Relaxed point defects in GdBi2AuO6 (P2/m)

Each is one defect in a periodic cell, named by the atoms that it adds and removes. Nearby atoms may have rearranged, and its site needn't be the most stable one. Unless it was free, the lattice is the bulk crystal's, which may come from another functional.

One O vacancy (Au8Bi16Gd8O47), relaxed in r2SCAN:
79
Lattice="4.961 -5.6062 -6.8579 4.961 5.6062 -6.8579 10.7522 16.8185 6.8028" pbc="T T T"
Au 9.436 0.179 -10.436
Au 13.316 5.603 -10.3
O 8.942 4.236 -8.884
O 12.904 6.951 -8.903
O 8.977 1.331 -8.832
Bi 14.669 8.426 -8.676
Bi 6.897 -2.778 -8.567
Bi 6.886 2.715 -8.642
Bi 10.735 2.774 -8.623
O 6.929 1.427 -6.854
O 6.974 4.088 -6.912
O 10.846 4.149 -6.86
Gd 8.89 5.587 -6.86
Gd 12.821 5.614 -6.906
O 10.838 7.095 -6.877
O 14.818 9.757 -6.886
Gd 12.846 11.222 -6.873
Gd 16.758 11.229 -6.948
O 6.796 -1.491 -6.771
Gd 4.952 -0.002 -6.844
O 10.947 9.79 -6.836
Bi 7.038 2.811 -5.094
Bi 7.047 8.414 -5.06
Bi 11.002 8.425 -5.111
Bi 14.94 14.011 -5.123
O 4.909 4.425 -4.994
O 8.828 6.973 -4.87
O 12.786 6.976 -4.9
O 8.754 9.827 -4.853
O 16.72 12.537 -4.92
O 16.74 15.474 -4.902
O 4.872 -1.382 -4.824
O 4.895 1.348 -4.827
O 8.819 1.35 -4.837
O 8.83 4.266 -4.848
O 12.81 9.876 -4.848
O 12.819 12.58 -4.848
Au 16.256 16.822 -3.491
Au 4.423 -0.023 -3.429
Au 8.385 5.624 -3.446
Au 12.349 11.224 -3.449
O 15.644 12.472 -2.191
O 11.838 6.95 -2.085
O 11.84 9.864 -2.077
O 11.865 15.477 -2.101
O 15.784 15.502 -2.078
O 15.773 18.146 -2.076
O 3.97 1.3 -2.017
O 7.967 4.28 -2.032
O 7.928 6.963 -2.03
O 7.901 9.866 -2.032
O 11.923 12.558 -2.011
Bi 13.637 8.384 -1.86
Bi 5.679 2.843 -1.755
Bi 9.711 8.429 -1.808
Bi 13.706 13.997 -1.822
O 3.848 3.963 -1.599
O 13.742 9.75 -0.124
Gd 11.803 11.199 -0.053
O 13.752 18.31 -0.065
O 1.877 1.419 0.046
Gd 3.943 5.596 -0.003
O 5.922 7.071 0.02
O 9.851 7.093 -0.043
O 9.847 9.769 -0.041
O 9.824 12.682 -0.041
O 13.914 12.686 0.01
O 13.722 15.36 -0.048
Bi 9.938 13.996 1.711
Bi 13.749 14.086 1.718
Bi 13.896 19.692 1.693
Bi 6.04 8.42 1.765
O 11.753 12.567 1.937
O 11.86 15.418 1.918
O 7.827 9.876 1.96
Au 11.305 16.772 3.32
Au 7.358 11.219 3.364
O 10.85 15.41 4.717
Gd 10.772 16.724 6.611
